Relaxed structures from a DFT study of an ordered monolayer of the thiol C4H10S (R-SH → RS* + ½ H2, R = butyl) on bare Ru(0001)

They can include metastable forms, forms that only their symmetry keeps from distorting, and reference structures, such as a clean host or a free molecule. Many lattices were held, and may come from another functional. Learned potentials proposed many of the starting structures, and made any amorphous part.

A slab (4 C, 9 H, 12 Ru and 1 S atoms), relaxed in rev-vdW-DF2 with the first 6 atoms held:
26
Lattice="-4.0455 -2.3357 0 0 -4.6713 0 0 0 30" pbc="T T F"
Ru -2.697 -3.114 1
Ru 0 -3.114 1
Ru -1.349 -0.779 1
Ru -1.349 -3.893 3.126
Ru -2.697 -1.557 3.126
Ru 0 -1.557 3.126
Ru -1.346 -0.779 5.247
Ru -2.693 -3.112 5.267
Ru 0 -3.117 5.267
Ru -0.016 -1.547 7.327
Ru -1.348 -3.885 7.353
Ru -2.702 -1.561 7.352
S -1.322 -0.794 9.097
H -3.625 -3.113 10.731
H -0.485 -2.322 10.731
C -0.589 -1.223 10.752
H -2.435 -5.838 11.876
C -1.415 -5.41 11.932
H -1.536 -4.311 11.88
H -3.787 -3.039 13.302
H -0.631 -2.226 13.293
C -0.762 -1.127 13.264
H -2.57 -5.781 14.489
C -1.558 -5.342 14.486
H -1.675 -4.245 14.499
H -1.061 -0.966 15.422

A slab (4 C, 9 H, 12 Ru and 1 S atoms), relaxed in rev-vdW-DF2 with the first 6 atoms held:
26
Lattice="-4.0455 -2.3357 0 0 -4.6713 0 0 0 30" pbc="T T F"
Ru -2.697 -3.114 1
Ru 0 -3.114 1
Ru -1.349 -0.779 1
Ru -1.349 -3.893 3.126
Ru -2.697 -1.557 3.126
Ru 0 -1.557 3.126
Ru -1.348 -0.784 5.249
Ru -2.693 -3.118 5.27
Ru -0.002 -3.119 5.269
Ru -1.347 -3.888 7.349
Ru -2.688 -1.554 7.338
Ru -0.005 -1.555 7.34
S -1.347 -0.927 9.13
H -2.285 -2.48 10.711
H -0.496 -2.508 10.733
C -1.381 -1.851 10.758
H -2.261 -4.921 11.912
H -0.491 -4.935 11.925
C -1.381 -0.921 11.959
H -2.283 -2.366 13.292
H -0.52 -2.38 13.303
C -1.396 -1.705 13.276
H -2.287 -4.828 14.531
H -0.509 -4.827 14.534
C -1.398 -0.809 14.513
H -1.399 -1.403 15.44

A slab (4 C, 9 H, 12 Ru and 1 S atoms), relaxed in rev-vdW-DF2 with the first 6 atoms held:
26
Lattice="-4.0455 -2.3357 0 0 -4.6713 0 0 0 30" pbc="T T F"
Ru -2.697 -3.114 1
Ru 0 -3.114 1
Ru -1.349 -0.779 1
Ru -1.349 -3.893 3.126
Ru -2.697 -1.557 3.126
Ru 0 -1.557 3.126
Ru -4.04 -5.445 5.256
Ru -2.689 -3.114 5.259
Ru -1.345 -0.777 5.271
Ru -4.035 -3.857 7.344
Ru -1.331 -3.898 7.349
Ru -2.675 -1.553 7.349
S -0.074 -4.701 9.144
H -1.578 -1.298 10.51
C -0.651 -0.754 10.759
H -3.921 -3.82 11.046
H -1.624 -3.64 11.482
C -0.859 -4.362 11.825
H -3.97 -6.119 11.951
H -2.211 -5.535 13.039
C -1.268 -4.974 13.169
H -0.512 -1.05 13.472
H -2.2 -3.186 14.004
C -1.436 -3.933 14.275
H -0.493 -3.391 14.457
H -1.742 -4.398 15.225

A slab (8 C, 18 H, 28 Ru and 2 S atoms), relaxed in rev-vdW-DF2 with the first 14 atoms held:
56
Lattice="-9.4395 2.3357 0 0 -4.6713 0 0 0 30" pbc="T T F"
Ru -5.394 -3.114 1
Ru -2.697 -3.114 1
Ru 0 -3.114 1
Ru -6.742 -0.779 1
Ru -4.045 -0.779 1
Ru -1.349 -0.779 1
Ru -8.091 1.557 1
Ru -1.349 -3.893 3.126
Ru -8.091 -1.557 3.126
Ru -5.394 -1.557 3.126
Ru -2.697 -1.557 3.126
Ru 0 -1.557 3.126
Ru -6.742 0.779 3.126
Ru -4.045 0.779 3.126
Ru -5.396 -3.119 5.246
Ru -1.343 -0.777 5.247
Ru -2.693 -3.111 5.262
Ru -9.435 -0.78 5.266
Ru -6.741 -0.779 5.279
Ru -4.042 -0.777 5.28
Ru -8.091 1.55 5.276
Ru -1.346 -3.899 7.333
Ru -8.097 -1.525 7.318
Ru -4.049 0.777 7.339
Ru -2.69 -1.563 7.352
Ru -5.397 -1.548 7.354
Ru -9.397 0.748 7.38
Ru -6.777 0.748 7.374
S -5.404 -3.163 9.061
S -1.287 -0.738 9.074
H -6.548 -0.734 10.563
H -9.36 -1.966 10.669
C -0.938 -0.043 10.766
H -1.65 -3.881 10.879
C -5.37 1.042 10.862
H -4.399 0.54 10.999
H -7.486 0.67 11.068
H -2.883 -2.03 11.203
C -6.532 0.139 11.243
H -5.369 -2.684 11.429
H -0.427 -1.944 11.633
C -1.065 -1.074 11.873
C -2.504 -1.533 12.116
H -3.139 -0.641 12.261
H -7.658 -2.101 12.474
C -6.425 -0.317 12.704
H -5.466 -0.849 12.847
H -0.655 -0.639 12.806
C -7.582 -1.22 13.132
H -8.542 -0.683 13.08
H -1.978 -3.328 13.246
C -2.635 -2.447 13.333
H -6.38 0.568 13.365
H -3.666 -2.813 13.461
H -7.454 -1.579 14.165
H -2.351 -1.916 14.256

A slab (8 C, 18 H, 28 Ru and 2 S atoms), relaxed in rev-vdW-DF2 with the first 14 atoms held:
56
Lattice="-5.394 -4.6713 0 1.3485 -7.007 0 0 0 30" pbc="T T F"
Ru -4.045 -10.121 1
Ru -2.697 -7.786 1
Ru 0 -7.786 1
Ru -4.045 -5.45 1
Ru -1.348 -5.45 1
Ru -2.697 -3.114 1
Ru 0 -3.114 1
Ru -4.045 -8.564 3.126
Ru -1.348 -8.564 3.126
Ru -2.697 -6.228 3.126
Ru 0 -6.228 3.126
Ru -4.045 -3.893 3.126
Ru -1.348 -3.893 3.126
Ru 0 -1.557 3.126
Ru -4.051 -10.118 5.276
Ru -2.693 -7.782 5.267
Ru 0.015 -7.782 5.275
Ru -4.054 -5.46 5.263
Ru -1.346 -5.448 5.256
Ru -2.689 -3.121 5.277
Ru -0.003 -3.102 5.273
Ru -2.725 -6.213 7.345
Ru 0.004 -1.559 7.344
Ru -1.328 -8.589 7.363
Ru -4.036 -8.524 7.37
Ru 0.009 -6.269 7.372
Ru -4.077 -3.902 7.366
Ru -1.323 -3.867 7.369
S -2.682 -9.339 9.11
S -1.393 -5.459 9.072
H -3.661 -6.801 10.429
H -3.97 -5.082 10.489
C -1.911 -5.615 10.854
C -2.553 -9.348 10.969
C -3.4 -5.885 10.99
H -2.155 -8.359 11.246
H 1.112 -5.925 11.25
H -3.139 -3.099 11.21
H -1.297 -6.431 11.271
H -1.606 -4.677 11.347
H 0.775 -4.197 11.29
C -3.896 -9.632 11.626
H -0.219 -2.526 12.098
H -0.516 -0.787 12.189
C -3.817 -6.011 12.457
C 0.08 -1.605 12.623
H -3.235 -6.82 12.934
H -3.534 -5.093 13.002
C -3.814 -9.65 13.16
H -3.101 -10.429 13.48
H -3.389 -8.697 13.517
H -0.209 -6.179 13.549
H -0.491 -4.424 13.598
H -0.203 -1.707 13.683
C 0.233 -5.216 13.848
H 0.347 -5.228 14.943

A slab (8 C, 18 H, 28 Ru and 2 S atoms), relaxed in rev-vdW-DF2 with the first 14 atoms held:
56
Lattice="-9.4395 2.3357 0 0 -4.6713 0 0 0 30" pbc="T T F"
Ru -5.394 -3.114 1
Ru -2.697 -3.114 1
Ru 0 -3.114 1
Ru -6.742 -0.779 1
Ru -4.045 -0.779 1
Ru -1.349 -0.779 1
Ru -8.091 1.557 1
Ru -1.349 -3.893 3.126
Ru -8.091 -1.557 3.126
Ru -5.394 -1.557 3.126
Ru -2.697 -1.557 3.126
Ru 0 -1.557 3.126
Ru -6.742 0.779 3.126
Ru -4.045 0.779 3.126
Ru -5.388 -3.113 5.259
Ru -2.693 -3.127 5.259
Ru -9.435 -0.783 5.258
Ru -6.743 -0.784 5.259
Ru -4.048 -0.789 5.259
Ru -1.352 -0.778 5.259
Ru -8.091 1.562 5.275
Ru -8.095 -1.571 7.317
Ru -9.415 0.759 7.33
Ru -6.77 0.76 7.332
Ru -1.327 -3.927 7.386
Ru -5.409 -1.59 7.382
Ru -2.655 -1.54 7.355
Ru -4.09 0.798 7.356
S -4.749 -2.729 9.34
S -2.016 -0.388 9.334
H -6.806 0.513 9.518
H -0.032 -1.878 9.602
C -6.189 1.152 10.202
C -0.64 -1.225 10.272
H -6.835 -2.688 10.533
H -9.423 1.92 10.638
H -1.979 -2.757 10.984
H -5.097 -0.537 10.98
C -1.236 -2.055 11.407
C -5.706 0.301 11.369
H -7.532 -0.841 11.561
H -0.431 -2.676 11.845
H -5.033 0.907 12.005
H -2.677 -0.584 12.071
C -6.872 -0.23 12.207
C -1.88 -1.211 12.51
H -7.491 0.621 12.552
H -1.127 -0.511 12.92
H -5.797 -1.911 13.09
H -3.225 -2.761 13.245
C -6.408 -1.051 13.409
C -2.459 -2.069 13.634
H -7.26 -1.436 13.992
H -1.676 -2.68 14.114
H -5.787 -0.44 14.086
H -2.929 -1.45 14.415

A slab (4 C, 9 H, 16 Ru and 1 S atoms), relaxed in rev-vdW-DF2 with the first 8 atoms held:
30
Lattice="-5.394 0 0 0 -4.6713 0 0 0 30" pbc="T T F"
Ru -2.697 -3.114 1
Ru 0 -3.114 1
Ru -4.045 -0.779 1
Ru -1.349 -0.779 1
Ru -4.045 -3.893 3.126
Ru -1.349 -3.893 3.126
Ru -2.697 -1.557 3.126
Ru 0 -1.557 3.126
Ru 0 -3.117 5.241
Ru -2.697 -3.119 5.28
Ru -4.042 -0.775 5.268
Ru -1.351 -0.776 5.268
Ru -5.393 -1.562 7.333
Ru -2.696 -1.529 7.318
Ru -4.017 -3.92 7.371
Ru -1.376 -3.919 7.372
S -0.007 -3.091 9.053
H -1.548 -1.098 10.477
C -0.103 -2.654 10.85
H -2.252 -2.631 11.012
H -4.62 -2.01 11.022
C -1.405 -1.941 11.182
H -5.375 -3.595 11.413
H -2.975 -4.609 12.284
C -1.415 -1.424 12.627
H -0.576 -0.716 12.762
H -3.563 -1.459 12.996
C -2.729 -0.739 13.002
H -1.22 -2.26 13.323
H -2.682 -0.294 14.008

A slab (4 C, 9 H, 16 Ru and 1 S atoms), relaxed in rev-vdW-DF2 with the first 8 atoms held:
30
Lattice="2.697 4.6713 0 -2.697 4.6713 0 0 0 30" pbc="T T F"
Ru 0 1.557 1
Ru -1.348 3.893 1
Ru 1.348 3.893 1
Ru 0 6.228 1
Ru 0 3.114 3.126
Ru -1.349 5.45 3.126
Ru 1.348 5.45 3.126
Ru 0 7.786 3.126
Ru 0 1.554 5.277
Ru -1.35 3.893 5.284
Ru 1.353 3.895 5.263
Ru 0.006 6.229 5.253
Ru 0.005 3.114 7.304
Ru -1.374 5.434 7.361
Ru 1.368 5.439 7.356
Ru -0.001 7.815 7.361
S 0.036 6.242 9.054
H -1.342 2.407 10.836
C 0.594 6.282 10.823
H 1.086 5.311 10.989
H -1.979 5.096 11.051
H 1.559 2.724 11.472
C -0.54 6.524 11.804
C -1.449 5.309 11.998
H -0.818 4.423 12.203
H -0.097 6.805 12.78
H -0.311 1.773 13.018
C 0.263 0.84 13.148
H 2.239 4.683 13.226
H -1.903 5.586 14.111

A slab (4 C, 9 H, 16 Ru and 1 S atoms), relaxed in rev-vdW-DF2 with the first 8 atoms held:
30
Lattice="-5.394 0 0 0 -4.6713 0 0 0 30" pbc="T T F"
Ru -2.697 -3.114 1
Ru 0 -3.114 1
Ru -4.045 -0.779 1
Ru -1.349 -0.779 1
Ru -4.045 -3.893 3.126
Ru -1.349 -3.893 3.126
Ru -2.697 -1.557 3.126
Ru 0 -1.557 3.126
Ru -5.39 -3.13 5.258
Ru -2.705 -3.103 5.261
Ru -4.045 -0.788 5.263
Ru -1.362 -0.79 5.266
Ru -1.372 -3.887 7.314
Ru -2.689 -1.582 7.329
Ru -4.055 -3.918 7.373
Ru -0.022 -1.547 7.37
S -4.72 -0.415 9.311
H -1.352 -3.653 9.549
C -0.67 -4.207 10.244
H -2.027 -1.189 10.475
H -0.146 -3.429 10.829
C -1.474 -0.479 11.121
H -3.104 -3.757 11.368
H -0.792 -1.082 11.75
C -2.457 -4.384 12.01
H -3.878 -1.344 12.232
H -1.894 -3.686 12.657
C -3.316 -0.64 12.868
H -4.04 -0.075 13.476
H -2.694 -1.237 13.555
